Relaxed structures: amorphous SiO2/HfO2 with an oxide layer of 75% Sr and 25% Yb

Each slab has the added oxide between SiO2 below and HfO2 above. Learned potentials melted, quenched and relaxed it. DFT then relaxed only its middle, for up to 12 steps.

A slab (Hf24O105Si24Sr6Yb2), relaxed in r2SCAN:
161
Lattice="10.5 0 0 0 10.5 0 0 0 29" pbc="T T F"
O 6.786 10.088 5.257
O 1.712 0.873 5.386
O 9.535 0.22 5.463
O 4.285 0.281 5.451
O 4.627 8.132 5.517
O 7.779 2.079 5.817
O 3.583 2.873 5.809
O 4.343 5.45 5.764
O 2.183 6.984 5.832
Si 5.308 9.598 5.868
Si 8.001 0.454 5.995
Si 3.167 1.306 6.018
O 9.868 6.897 6.142
Si 0.483 0.132 6.197
Si 3.774 6.914 6.228
O 8.024 4.979 6.408
O 0.832 9.074 6.471
Si 4.42 4.039 6.592
Si 0.841 7.464 6.62
Si 7.532 3.424 6.74
O 5.934 3.531 6.799
Si 8.569 6.41 7.031
O 7.524 7.674 7.273
O 5.565 9.463 7.465
O 7.997 10.326 7.524
O 0.487 0.898 7.644
O 3.092 1.121 7.623
O 3.866 6.94 7.873
Si 7.041 9.083 8.027
O 8.294 2.97 8.092
O 3.903 4.361 8.106
O 1.005 6.893 8.144
O 9.058 6.115 8.541
Si 1.804 0.98 8.589
Si 3.947 5.738 8.979
Si 10.24 7.078 9.146
O 9.82 8.669 9.112
O 1.885 2.321 9.49
Si 8.233 2.151 9.591
O 7.111 8.945 9.613
O 1.387 10.282 9.639
O 9.254 0.828 9.764
O 5.383 5.759 9.79
O 6.693 1.671 10.039
Si 10.237 10.014 9.979
O 2.858 6.024 10.134
O 4.006 1.303 10.621
O 0.183 6.57 10.57
O 8.653 3.237 10.71
Si 2.705 2.328 10.903
Si 5.563 1.228 11.163
O 3.339 3.775 11.189
Si 6.894 8.954 11.214
Si 5.834 6.004 11.338
O 10.409 9.491 11.48
O 5.82 10.139 11.531
Si 3.064 5.292 11.579
O 6.202 7.549 11.603
O 7.055 5.064 11.769
O 1.794 1.849 12.097
Si 8.339 4.062 12.086
Si 0.226 6.138 12.105
O 8.148 9.157 12.188
Sr 2.269 10.067 12.225
O 4.459 5.82 12.271
O 9.68 4.966 12.364
O 1.754 5.618 12.469
O 5.582 2.03 12.555
O 10.353 7.395 13.006
Si 9.708 8.96 13.018
O 8.147 3.248 13.413
O 0.399 9.908 13.751
O 3.757 0.593 13.922
Si 4.694 1.935 14.014
O 3.909 3.311 14.263
Sr 1.538 2.741 14.49
O 8.873 8.713 14.487
Sr 6.708 9.83 14.531
O 5.849 1.594 15.132
Sr 4.681 5.679 15.137
O 8.608 0.841 15.306
Yb 7.606 2.711 15.381
O 5.241 8.15 15.531
Sr 9.46 6.442 15.628
Hf 10.074 10.089 15.661
O 0.709 4.655 15.783
Sr 3.131 9.598 15.792
O 6.652 4.573 15.938
O 1.027 0.952 16.051
O 0.616 8.232 16.14
O 4.695 10.157 17.547
O 7.572 2.619 17.635
O 4.909 6.095 17.554
O 7.547 6.532 17.619
Yb 5.969 8.129 17.592
O 2.303 2.865 17.691
Hf 1.149 4.635 17.683
O 2.267 6.454 17.706
O 7.297 9.956 17.678
O 10.038 10.029 17.693
O 5.061 2.907 17.779
Hf 6.256 4.626 17.91
O 2.065 9.833 17.968
Hf 6.013 1.11 18.093
Hf 0.913 1.229 18.133
O 10.227 6.088 18.115
Hf 0.911 8.049 18.13
O 10.307 3.165 18.214
O 4.609 8.13 19.249
Hf 8.651 9.883 19.217
Hf 8.712 2.707 19.293
Hf 3.617 2.948 19.283
Hf 3.619 6.334 19.251
Hf 8.623 6.587 19.279
Hf 3.555 9.872 19.309
O 9.866 8.216 19.417
O 9.88 1.075 19.536
O 4.69 1.132 19.597
O 4.798 4.643 19.568
O 7.71 4.622 19.561
O 7.347 1.12 19.727
O 2.173 1.202 19.735
O 2.193 4.639 19.673
O 7.386 8.174 19.74
O 2.165 8.068 19.79
O 3.326 2.891 21.389
O 8.577 2.887 21.385
O 3.326 6.39 21.387
O 8.575 6.386 21.386
O 3.326 9.888 21.388
O 8.575 9.886 21.386
O 0.797 2.887 21.584
O 6.048 2.887 21.583
O 0.798 6.389 21.582
O 6.047 6.387 21.581
O 0.798 9.889 21.583
O 6.047 9.887 21.581
Hf 1.91 1.139 21.872
Hf 7.16 1.137 21.868
Hf 1.911 4.64 21.872
Hf 7.161 4.637 21.868
Hf 1.912 8.139 21.871
Hf 7.16 8.138 21.868
Hf 4.575 2.887 22.973
Hf 9.823 2.887 22.971
Hf 4.574 6.386 22.972
Hf 9.823 6.386 22.971
Hf 4.574 9.886 22.973
Hf 9.824 9.886 22.972
O 3.277 1.14 23.346
O 8.526 1.14 23.343
O 3.277 4.644 23.347
O 8.527 4.639 23.344
O 3.277 8.14 23.347
O 8.526 8.138 23.343
O 0.469 1.137 23.395
O 5.719 1.137 23.394
O 0.467 4.637 23.394
O 5.719 4.636 23.393
O 0.469 8.137 23.395
O 5.72 8.136 23.391

A slab (Hf24O105Si24Sr6Yb2), relaxed in r2SCAN:
161
Lattice="10.5 0 0 0 10.5 0 0 0 29" pbc="T T F"
O 10.209 9.089 5.276
O 5.078 9.391 5.341
O 7.659 10.104 5.266
O 9.969 1.146 5.364
O 5.818 1.536 5.381
O 4.571 6.675 5.457
O 2.568 8.235 5.476
O 1.618 2.688 5.627
Si 6.171 0 5.842
O 4.926 4.071 5.828
Si 9.177 10.267 5.797
O 2.42 5.132 5.868
Si 4.148 8.184 5.931
O 7.561 3.459 6.016
Si 1.2 8.951 5.99
O 1.77 10.483 6.002
Si 0.911 1.338 6.133
Si 6.017 2.934 6.22
Si 4.015 5.354 6.245
Si 1.333 4.062 6.461
O 10.188 4.301 6.468
Si 8.727 3.839 7.105
O 0.701 8.116 7.294
O 9.097 10.41 7.437
O 6.209 0.022 7.472
O 4.386 8.223 7.553
O 0.667 1.459 7.732
O 5.759 2.565 7.791
O 4.184 5.686 7.854
O 1.819 3.884 7.983
O 8.077 5.046 7.966
O 8.884 2.545 8.078
Si 9.695 1.157 8.323
Si 5.887 1.155 8.582
Si 4.749 7.035 8.614
O 6.361 6.863 8.824
Si 0.97 7.788 8.829
O 2.262 9.092 8.977
O 4.393 0.629 9.109
Si 7.684 6.064 9.089
O 1.538 6.291 9.068
O 8.79 7.242 9.133
Si 1.373 4.672 9.367
Si 3.072 10.293 9.73
O 9.516 0.842 9.89
O 6.887 0.959 9.859
O 10.345 4.672 9.986
O 4.212 7.226 10.117
O 0.195 8.441 10.067
O 2.15 1.06 10.213
O 2.324 3.869 10.418
O 7.755 5.202 10.47
Si 9.228 7.984 10.515
Si 8.204 0.418 10.779
O 8.336 9.258 10.884
Si 9.256 5.184 11.125
O 3.715 9.613 11.094
Si 2.257 2.355 11.196
Si 4.327 8.124 11.516
O 9.415 6.765 11.598
O 0.842 2.402 12.019
O 5.78 8.45 12.139
O 3.524 2.36 12.168
Sr 5.369 0.637 12.296
O 7.923 0.897 12.259
O 9.259 4.128 12.339
Sr 3.536 4.966 12.668
O 3.577 7.357 12.694
Si 0.245 3.617 12.946
O 1.2 4.905 12.976
Yb 5.34 7.874 14.252
O 10.417 3.101 14.424
Sr 8.584 9.667 14.367
O 5.384 10.102 14.427
O 4.988 5.497 14.564
Sr 8.002 3.098 14.763
O 0.597 10.053 14.934
O 5.326 2.834 15.045
Sr 1.78 1.677 15.141
O 7.156 7.83 15.19
Sr 0.646 5.452 15.393
Si 4.654 4.278 15.611
O 7.603 0.902 15.702
O 2.997 4.072 15.746
O 10.13 7.733 15.686
Hf 5.429 0.868 15.929
O 2.224 7.828 15.858
Si 0.869 8.785 15.864
O 3.465 0.381 16.231
O 8.844 4.953 16.32
Yb 8.341 7.253 16.865
O 5.048 4.576 17.149
O 1.058 9.296 17.5
O 6.068 10.209 17.453
O 9.29 2.317 17.57
O 8.794 9.353 17.612
O 1.589 2.292 17.683
O 6.742 2.436 17.664
O 1.436 5.689 17.668
Hf 8.011 0.694 17.825
O 4.059 2.271 17.784
Hf 8.06 4.038 17.948
Hf 2.524 7.581 17.889
Hf 3.012 4.09 18.024
O 7.177 5.88 18.004
Hf 2.904 0.602 18.176
O 3.837 6.286 18.428
O 3.71 9.086 18.371
O 9.555 7.298 18.875
Hf 0.176 2.282 19.135
Hf 10.301 9.239 19.129
Hf 5.597 5.724 19.179
O 9.483 0.576 19.346
Hf 5.432 2.384 19.266
O 9.561 4.179 19.26
Hf 0.261 5.781 19.304
Hf 5.476 9.505 19.259
O 1.453 0.531 19.641
O 4.277 0.666 19.643
O 4.286 4.046 19.581
O 1.471 7.62 19.648
O 6.251 7.665 19.645
O 6.843 0.598 19.672
O 1.583 4.03 19.671
O 6.814 4.017 19.709
O 0.334 2.329 21.334
O 5.585 2.332 21.338
O 0.339 5.832 21.336
O 5.588 5.83 21.337
O 0.337 9.334 21.336
O 5.588 9.333 21.338
O 2.863 2.331 21.535
O 8.113 2.33 21.533
O 2.866 5.83 21.534
O 8.116 5.831 21.531
O 2.866 9.331 21.534
O 8.114 9.331 21.54
Hf 1.752 0.58 21.819
Hf 7.002 0.581 21.823
Hf 1.752 4.081 21.82
Hf 7.002 4.08 21.82
Hf 1.754 7.58 21.82
Hf 7.003 7.58 21.822
Hf 4.338 2.33 22.925
Hf 9.589 2.329 22.921
Hf 4.34 5.829 22.924
Hf 9.588 5.829 22.921
Hf 4.339 9.331 22.923
Hf 9.592 9.329 22.924
O 0.387 0.582 23.293
O 3.194 0.581 23.346
O 5.636 0.582 23.296
O 8.446 0.582 23.349
O 0.385 4.08 23.291
O 3.193 4.081 23.349
O 5.635 4.079 23.294
O 8.444 4.081 23.344
O 0.386 7.582 23.292
O 3.196 7.581 23.346
O 5.636 7.579 23.294
O 8.445 7.578 23.348

A slab (Hf24O105Si24Sr6Yb2), relaxed in r2SCAN:
161
Lattice="10.5 0 0 0 10.5 0 0 0 30" pbc="T T F"
O 7.376 3.233 5.439
O 6.539 0.26 5.848
Si 7.037 1.801 6.225
O 9.09 5.178 6.34
O 6.461 5.6 6.394
Si 7.638 4.477 6.481
O 8.537 1.467 6.752
O 10.352 9.984 6.809
O 4.227 7.091 6.853
O 6.605 8.215 6.912
O 0.634 2.072 7.033
O 5.668 2.308 6.965
O 10.481 7.232 7.068
Si 6.073 9.755 7.064
Si 5.798 6.813 7.223
O 4.453 9.65 7.201
Si 9.944 0.983 7.339
O 2.06 8.692 7.335
O 3.15 3.108 7.43
O 0.946 4.693 7.441
Si 10.15 5.696 7.465
Si 0.469 8.68 7.585
Si 3.575 8.362 7.671
Si 1.544 3.213 7.771
O 7.687 3.846 7.979
Si 4.573 2.698 8.09
O 6.627 10.364 8.48
O 5.784 6.479 8.83
O 9.738 0.863 8.94
O 4.537 1.378 9.046
O 5.279 3.87 9.005
O 9.519 5.755 8.958
O 0.088 8.867 9.167
O 3.736 7.984 9.26
O 1.504 2.949 9.358
Si 6.876 3.673 9.363
Si 5.978 0.838 9.612
O 6.952 2.134 9.931
Si 4.9 7.099 10.022
Si 10.16 10.206 10.014
O 7.609 4.653 10.446
Si 9.116 5.358 10.477
O 5.816 8.1 10.843
Si 1.119 3.489 10.857
O 10.168 4.198 10.863
O 4.164 5.972 10.883
O 1.005 10.451 10.908
O 5.67 0.173 11.04
O 8.911 9.939 11.004
O 2.214 4.55 11.404
O 9.379 6.645 11.424
Sr 1.789 7.512 11.625
Si 5.081 9.273 11.733
O 3.495 9.085 11.788
O 0.967 2.301 11.897
Si 3.64 5.034 12.128
Si 1.084 0.761 12.368
O 4.659 3.935 12.686
Si 8.851 10.018 12.654
Sr 6.461 2.321 12.986
O 10.243 0.202 13.087
Si 9.333 7.031 13.096
O 5.597 9.191 13.21
O 7.722 0.402 13.314
O 8.568 8.535 13.279
O 3.294 5.954 13.4
O 2.194 0.657 13.459
O 0.351 7.397 13.52
O 8.526 5.904 13.809
Sr 3.576 9.523 14.476
Yb 6.769 9.634 14.829
Yb 4.512 4.68 14.938
O 5.338 0.796 14.96
O 6.15 3.243 15.274
O 9.349 2.281 15.494
Sr 1.513 1.757 15.714
Sr 8.45 4.562 15.739
O 3.721 2.902 15.787
O 5.454 8.258 15.844
Si 5.161 2.075 15.982
Sr 0.717 7.858 16.188
O 7.574 0.303 16.448
O 3.812 6.163 16.4
O 2.996 0.03 16.513
Si 8.987 1.13 16.523
O 6.416 5.81 16.532
O 10.242 0.07 16.644
O 10.322 5.779 16.631
Si 5.233 6.93 16.686
O 5.427 1.715 17.558
O 8.82 1.649 18.121
O 1.633 6.825 18.319
O 5.179 7.083 18.299
Hf 3.196 0.206 18.408
O 1.495 1.529 18.354
O 1.649 4.304 18.436
O 8.526 4.329 18.374
O 8.523 6.846 18.388
Hf 6.848 0.315 18.541
O 5.077 4.479 18.523
O 1.512 9.445 18.47
O 5.114 9.786 18.484
Hf 10.345 5.602 18.564
O 8.579 9.639 18.613
Hf 3.268 5.576 18.681
Hf 6.897 5.65 18.749
Hf 10.401 0.246 18.817
O 3.531 1.827 19.723
O 6.837 1.827 19.852
Hf 1.615 2.915 19.889
Hf 5.124 3.029 19.879
Hf 8.648 2.976 19.887
Hf 1.608 8.107 19.976
Hf 8.572 8.147 19.958
Hf 5.094 8.348 19.968
O 3.41 7.012 20.108
O 10.35 7.031 20.086
O 10.301 1.765 20.19
O 6.78 7.051 20.203
O 10.337 4.267 20.314
O 3.322 4.275 20.386
O 6.898 4.313 20.376
O 3.317 9.544 20.355
O 10.379 9.508 20.44
O 6.797 9.602 20.371
O 1.594 3.156 22.04
O 5.088 3.156 22.038
O 8.591 3.161 22.034
O 1.589 8.407 22.037
O 5.097 8.408 22.035
O 8.588 8.409 22.037
O 1.59 0.432 22.236
O 5.094 0.432 22.23
O 8.592 0.437 22.221
O 1.594 5.681 22.232
O 5.091 5.684 22.228
O 8.591 5.684 22.229
Hf 3.342 4.567 22.524
Hf 6.84 4.568 22.519
Hf 10.341 4.57 22.52
Hf 3.341 9.819 22.52
Hf 6.843 9.816 22.519
Hf 10.339 9.819 22.52
Hf 1.591 1.905 23.624
Hf 5.093 1.901 23.621
Hf 8.591 1.903 23.616
Hf 1.591 7.153 23.62
Hf 5.093 7.153 23.619
Hf 8.59 7.154 23.621
O 3.343 0.754 24.047
O 6.846 0.752 24.044
O 10.336 0.755 24.047
O 3.341 3.195 23.998
O 6.84 3.194 23.99
O 10.34 3.197 23.991
O 3.343 6.005 24.047
O 6.84 6.003 24.046
O 10.341 6.005 24.046
O 3.341 8.446 23.988
O 6.841 8.445 23.995
O 10.336 8.446 23.992

A slab (Hf24O105Si24Sr6Yb2), relaxed in r2SCAN:
161
Lattice="10.5 0 0 0 10.5 0 0 0 29" pbc="T T F"
O 6.931 1.698 5.149
O 6.355 4.455 5.379
O 7.755 9.486 5.373
O 8.863 3.273 5.498
O 6.727 7.056 5.648
O 9.401 7.14 5.736
Si 7.271 3.165 5.793
Si 6.895 0.259 5.951
O 0.881 2.665 5.986
Si 8.002 7.991 6.035
O 5.298 10.439 5.953
O 4.234 6.1 6.063
Si 5.842 5.8 6.194
O 1.516 6.285 6.202
O 3.029 1.208 6.571
Si 10.006 3.238 6.635
O 3.01 3.944 6.593
Si 10.464 6.344 6.742
Si 2.876 5.554 6.787
Si 2.219 2.569 6.905
O 10.113 4.796 7.081
Si 4.367 0.51 7.156
O 7.133 3.147 7.406
O 7.339 0.576 7.509
O 8.03 8.326 7.619
O 6.109 5.636 7.781
O 9.803 2.257 7.954
O 5.075 1.674 8.059
O 4.183 9.731 8.118
O 10.271 7.116 8.166
Si 6.678 1.872 8.276
O 2.779 5.827 8.386
O 1.797 2.549 8.485
Si 8.895 7.682 8.824
Si 0.319 2.67 9.139
Si 6.31 6.282 9.216
O 5.45 7.663 9.333
O 7.883 6.59 9.452
Si 4.344 8.877 9.495
O 10.384 4.172 9.611
O 7.156 1.899 9.807
O 2.918 8.092 9.759
Si 2.689 6.489 9.911
O 9.416 8.618 10.012
O 5.888 5.058 10.21
O 0.143 1.733 10.44
O 1.258 6.108 10.652
O 4.778 9.851 10.69
Si 0.036 5.079 10.942
O 3.769 6.066 11.085
Si 7.451 1.356 11.31
O 8.241 10.449 11.312
O 9.188 5.743 11.53
Si 9.195 9.178 11.502
Si 5.221 5.468 11.643
Si 10.185 2.396 11.839
O 8.551 2.432 11.978
O 0.352 3.883 12.049
Si 4.682 0.257 12.096
O 3.462 1.255 12.128
O 6.456 6.51 12.144
O 6.11 1.185 12.152
O 0.133 9.592 12.165
Si 8.063 6.465 12.51
O 8.562 8.033 12.491
O 4.91 4.579 12.913
O 0.319 1.624 13.09
O 4.775 9.738 13.351
Si 0.209 0.037 13.513
Sr 2.941 3.079 13.516
O 8.185 5.862 14.007
Sr 2.992 8.326 14.155
O 9.334 10.301 14.278
O 1.546 10.232 14.36
Sr 9.287 3.567 14.787
O 1.048 4.178 14.841
Sr 5.724 5.737 15.072
Sr 9.574 7.725 15.129
O 1.423 6.755 15.309
Sr 5.538 0.255 15.464
O 3.468 4.925 15.572
O 3.402 1.746 15.66
Si 1.847 5.252 15.726
O 7.581 2.057 15.944
O 0.217 1.774 16.119
O 7.523 8.988 16.09
Hf 1.841 0.643 16.223
O 3.941 9.046 16.217
Yb 8.92 0.33 16.312
O 0.083 9.454 16.56
O 5.925 4.285 16.875
Yb 3.881 3.392 17.202
O 1.637 4.763 17.348
O 9.09 4.327 17.481
Hf 7.244 3.07 17.7
O 5.538 7.079 17.77
O 9.148 7.16 17.765
O 5.475 1.938 17.854
O 2.058 2.072 17.924
Hf 7.28 8.294 17.917
O 2.148 9.959 17.87
O 9.104 1.862 18.023
Hf 0.254 3.171 18.034
O 2.091 7.412 18.094
Hf 3.882 8.586 18.134
Hf 0.372 8.566 18.309
O 5.848 9.65 18.351
O 8.653 9.687 18.459
O 3.829 4.761 18.985
Hf 9.036 5.743 19.241
O 7.221 4.628 19.276
Hf 2.073 5.84 19.326
Hf 5.533 5.836 19.383
Hf 2.15 0.729 19.495
Hf 5.396 0.777 19.478
O 0.304 4.646 19.468
Hf 9.196 0.689 19.583
O 0.409 9.998 19.692
O 3.777 9.966 19.657
O 7.329 7.167 19.812
O 7.288 1.644 19.866
O 0.337 2.016 19.877
O 0.227 7.134 19.881
O 3.88 7.147 19.901
O 3.786 1.957 19.974
O 5.553 6.004 21.549
O 9.056 5.997 21.549
O 9.05 0.748 21.551
O 2.052 0.753 21.554
O 5.555 0.754 21.553
O 2.046 6.002 21.552
O 2.053 3.279 21.742
O 5.552 3.28 21.74
O 9.052 3.273 21.746
O 2.053 8.528 21.743
O 5.552 8.53 21.741
O 9.054 8.525 21.742
Hf 0.303 2.16 22.034
Hf 3.802 2.163 22.035
Hf 7.301 2.16 22.036
Hf 0.302 7.408 22.036
Hf 3.801 7.414 22.032
Hf 7.301 7.412 22.03
Hf 2.052 4.746 23.134
Hf 5.552 4.747 23.131
Hf 9.052 4.745 23.134
Hf 2.053 9.995 23.135
Hf 5.553 9.996 23.134
Hf 9.052 9.994 23.134
O 0.3 0.785 23.506
O 3.803 0.788 23.505
O 7.303 0.787 23.51
O 0.299 6.036 23.51
O 3.8 6.038 23.502
O 7.302 6.039 23.502
O 0.303 3.595 23.56
O 3.803 3.597 23.56
O 7.299 3.598 23.56
O 0.303 8.845 23.562
O 3.803 8.846 23.562
O 7.301 8.846 23.557

A slab (Hf24O105Si24Sr6Yb2), relaxed in r2SCAN:
161
Lattice="10.5 0 0 0 10.5 0 0 0 29" pbc="T T F"
O 0.493 5.216 5.023
O 2.573 7.153 5.211
O 10.473 7.84 5.466
O 10.097 2.412 5.627
Si 1.056 6.641 5.649
O 5.292 7.533 5.731
O 3.752 9.564 5.763
O 7.954 8.522 5.876
Si 0.107 3.94 6.015
O 7.368 5.939 6.091
Si 3.743 7.962 6.063
O 5.491 1.182 6.229
Si 6.806 7.455 6.346
Si 9.496 8.738 6.418
O 10.063 10.273 6.353
O 2.925 1.389 6.502
Si 4.159 0.345 6.655
Si 9.605 1.288 6.735
O 1.523 3.655 6.719
O 8.011 1.134 6.763
O 6.892 3.44 6.883
O 9.396 4.462 6.953
Si 7.82 4.749 7.116
Si 6.64 1.864 7.16
O 1.114 6.364 7.24
Si 2.595 2.684 7.392
O 3.295 7.754 7.627
O 3.906 3.559 7.712
O 6.683 7.696 7.958
O 9.544 8.254 7.979
O 10.08 1.79 8.229
O 5.128 5.672 8.18
O 4.412 10.347 8.191
Si 2.109 6.927 8.373
O 7.615 5.301 8.634
O 6.284 1.548 8.726
O 2.072 2.208 8.829
Si 4.027 4.717 8.833
Si 6.416 6.373 8.842
O 0.822 10.165 8.882
O 2.737 5.63 9.13
Si 0.773 1.252 9.194
Si 10.482 8.795 9.233
Si 5.356 0.427 9.4
O 1.208 7.733 9.438
O 6.035 9.591 9.972
O 4.488 3.991 10.221
O 6.205 6.892 10.379
O 9.462 8.973 10.44
O 4.801 1.272 10.677
O 0.607 1.397 10.806
Si 6.12 8.4 11.04
Si 4.367 2.757 11.287
O 8.045 0.584 11.555
O 2.809 2.445 11.646
O 2.524 10.162 11.569
Si 8.752 9.655 11.778
Si 1.845 1.132 11.88
O 4.728 8.419 11.91
O 7.382 8.623 12.021
Si 3.396 9.171 12.604
O 5.129 3.062 12.665
O 9.839 9.729 12.929
O 2.4 7.942 13.024
Sr 6.026 0.586 13.066
Sr 9.404 1.891 13.123
O 1.309 1.357 13.366
Sr 5.512 5.92 13.486
O 0.654 5.947 13.684
O 3.845 10.141 13.772
O 3.22 5.518 13.917
Si 2.109 6.675 14.093
Sr 2.877 3.107 14.319
O 9.143 4.249 14.275
O 7.794 0.677 14.492
Si 9.762 5.729 14.504
O 8.771 7.011 14.548
Sr 1.021 9.652 14.559
O 5.102 7.334 15.289
O 1.863 7.365 15.525
O 10.075 1.735 15.908
Hf 8.571 0.508 16.197
O 10.038 5.702 16.182
O 9.72 9.289 16.161
Yb 9.199 3.604 16.452
Si 6.04 7.441 16.524
Hf 9.018 7.528 16.534
O 2.413 3.332 16.584
O 7.066 8.757 16.637
O 7.492 2.248 16.692
O 7.068 6.14 16.653
Sr 1.761 5.576 17.338
Yb 1.564 2.12 18.024
O 5.439 7.458 18.138
O 2.756 0.22 18.179
O 0.14 3.752 18.156
O 0.198 7.642 18.151
O 8.056 0.338 18.292
O 8.137 4.064 18.327
O 0.177 0.342 18.353
O 5.593 0.446 18.436
O 5.611 3.953 18.426
O 8.121 7.426 18.48
Hf 6.843 2.218 18.575
Hf 1.355 9.278 18.636
Hf 6.956 5.602 18.723
Hf 6.92 9.235 18.788
O 3.274 5.67 19.383
O 3.111 2.361 19.562
Hf 4.105 0.488 19.709
O 3.011 8.835 19.741
Hf 9.44 0.527 19.922
Hf 4.262 3.935 19.894
Hf 9.62 3.947 19.868
Hf 4.267 7.332 19.914
Hf 9.577 7.327 19.936
O 8.283 2.215 19.987
O 8.341 5.668 20.18
O 8.36 9.212 20.175
O 5.511 2.175 20.341
O 0.325 5.691 20.336
O 5.552 9.089 20.299
O 0.293 2.167 20.359
O 5.649 5.745 20.353
O 0.391 9.168 20.359
O 4.42 0.427 21.985
O 9.671 0.424 21.981
O 4.421 3.931 21.988
O 9.672 3.925 21.977
O 4.42 7.427 21.988
O 9.669 7.424 21.978
O 1.7 0.423 22.185
O 6.95 0.423 22.172
O 1.702 3.922 22.182
O 6.951 3.923 22.173
O 1.701 7.425 22.183
O 6.947 7.421 22.18
Hf 0.588 2.173 22.467
Hf 5.836 2.173 22.463
Hf 0.588 5.673 22.463
Hf 5.833 5.671 22.471
Hf 0.587 9.172 22.466
Hf 5.835 9.173 22.465
Hf 3.175 0.423 23.573
Hf 8.421 0.421 23.564
Hf 3.173 3.923 23.574
Hf 8.424 3.92 23.562
Hf 3.173 7.423 23.575
Hf 8.424 7.42 23.564
O 4.471 2.176 23.94
O 9.719 2.176 23.938
O 4.47 5.674 23.949
O 9.719 5.67 23.935
O 4.472 9.176 23.944
O 9.72 9.169 23.938
O 2.028 2.173 23.999
O 7.277 2.171 23.986
O 2.027 5.674 23.994
O 7.278 5.669 23.992
O 2.029 9.174 23.998
O 7.279 9.174 23.987

A slab (Hf24O105Si24Sr6Yb2), relaxed in r2SCAN:
161
Lattice="10.5 0 0 0 10.5 0 0 0 29" pbc="T T F"
O 1.396 0.926 5.202
O 4.021 1.155 5.244
O 2.792 8.955 5.249
O 6.609 2.054 5.397
O 0.823 3.657 5.508
O 9.337 1.757 5.649
Si 2.76 0.124 5.662
O 4.261 6.503 5.699
O 4.731 3.863 5.772
Si 0.438 2.083 5.892
Si 5.057 2.26 5.93
O 1.676 6.366 6.096
Si 2.963 7.455 6.08
O 9.622 5.495 6.309
Si 7.914 2.068 6.403
Si 0.707 5.04 6.446
Si 5.08 5.308 6.497
O 6.716 5.609 6.51
O 8.079 3.522 7.107
Si 8.201 5.135 7.079
O 2.84 0.066 7.282
O 0.707 1.94 7.474
O 5.08 1.998 7.543
O 7.493 1.018 7.593
O 3.342 8.028 7.557
O 5.368 9.921 7.856
O 1.086 4.467 7.958
O 4.499 5.243 8.027
Si 3.788 9.513 8.05
Si 6.01 0.874 8.272
O 8.447 5.785 8.536
Si 0.792 3.009 8.677
O 9.921 3.555 9.4
Si 9.51 5.13 9.604
O 3.324 9.696 9.576
O 1.854 2.497 9.705
Si 4.814 5.537 9.685
O 0.666 8.986 9.683
O 0.099 6.349 9.775
O 6.177 6.438 9.766
O 6.057 0.899 9.89
O 8.525 7.996 9.906
Si 10.125 7.857 10.225
O 5.075 4.121 10.529
Si 2.006 9.548 10.494
O 3.68 6.293 10.637
Si 7.093 7.528 10.558
O 6.17 8.829 10.686
O 8.687 5.04 10.956
O 1.659 0.441 11.231
Si 6.263 10.39 11.183
Si 1.775 2.065 11.273
O 2.412 8.455 11.584
O 3.23 2.641 11.73
O 10.211 7.974 11.837
Si 4.588 3.455 11.94
O 7.556 0.131 12.047
Si 3.139 7.073 12.016
O 7.405 6.932 12.105
O 0.664 2.76 12.152
O 4.907 10.415 12.166
Si 8.286 5.547 12.4
O 1.737 6.288 12.622
O 5.499 2.303 12.817
Si 0.332 7.08 13.014
Sr 9.124 1.652 13.057
O 7.562 4.326 13.072
O 4.478 4.447 13.207
O 4.101 7.36 13.246
O 9.654 5.912 13.265
Si 4.756 0.906 13.443
O 3.242 1.159 13.925
Sr 2.047 3.971 13.92
Sr 6.197 8.422 13.987
O 0.542 0.924 14.41
Hf 6.145 3.806 14.435
O 0.42 7.906 14.376
O 5.633 0.342 14.676
O 7.67 2.481 14.893
O 6.319 5.671 15.021
Si 2.041 0.996 15.091
O 8.333 10.205 15.376
Sr 2.673 7.533 15.549
Yb 10.46 9.721 15.654
O 1.641 5.337 15.834
Sr 9.66 6.127 15.836
O 2.109 10.031 15.786
O 2.096 2.408 15.883
Hf 7.033 0.999 16.017
O 5.393 2.958 16.113
O 4.955 8.081 16.342
O 7.664 7.533 16.628
Hf 6.027 6.441 16.777
O 10.273 8.049 17.137
Yb 1.735 3.875 17.441
O 4.367 5.281 17.569
O 9.851 0.003 17.661
O 10.17 4.807 17.672
O 3.945 0.2 17.8
O 7.379 2.195 17.757
O 6.828 10.085 17.797
O 7.099 4.877 17.872
Hf 8.59 8.842 17.921
Hf 5.354 3.461 18.068
Hf 4.789 9.009 18.187
O 0.314 2.484 18.45
O 3.434 2.863 18.494
Hf 8.978 3.458 18.468
O 3.206 7.82 18.702
O 5.793 7.238 18.833
Sr 0.389 6.747 19.223
O 8.574 7.424 19.302
Hf 10.449 0.787 19.4
Hf 3.803 6.059 19.401
Hf 7.124 0.863 19.479
Hf 3.646 1.125 19.465
O 5.535 2.089 19.579
O 2.119 5.085 19.585
Hf 7.25 6.036 19.598
O 1.842 0.123 19.871
O 8.785 2.001 19.872
O 8.767 9.976 19.9
O 8.766 4.725 19.991
O 5.423 4.838 19.962
O 5.297 10.036 19.968
O 0.112 0.789 21.594
O 3.622 0.789 21.596
O 7.111 0.79 21.597
O 0.116 6.04 21.594
O 3.62 6.038 21.595
O 7.114 6.04 21.595
O 0.116 3.509 21.783
O 3.618 3.508 21.785
O 7.12 3.51 21.787
O 0.112 8.76 21.797
O 3.616 8.76 21.794
O 7.11 8.758 21.796
Hf 1.868 4.623 22.072
Hf 5.368 4.626 22.072
Hf 8.868 4.624 22.073
Hf 1.864 9.871 22.078
Hf 5.364 9.876 22.084
Hf 8.861 9.872 22.081
Hf 0.114 2.037 23.177
Hf 3.616 2.037 23.179
Hf 7.116 2.038 23.181
Hf 0.113 7.283 23.183
Hf 3.614 7.284 23.183
Hf 7.111 7.284 23.184
O 1.864 5.984 23.55
O 1.864 0.737 23.55
O 5.365 0.741 23.56
O 8.861 0.738 23.553
O 1.865 3.179 23.597
O 5.367 3.184 23.598
O 8.869 3.182 23.603
O 5.365 5.986 23.554
O 8.864 5.986 23.552
O 1.864 8.427 23.606
O 5.361 8.431 23.612
O 8.86 8.428 23.608
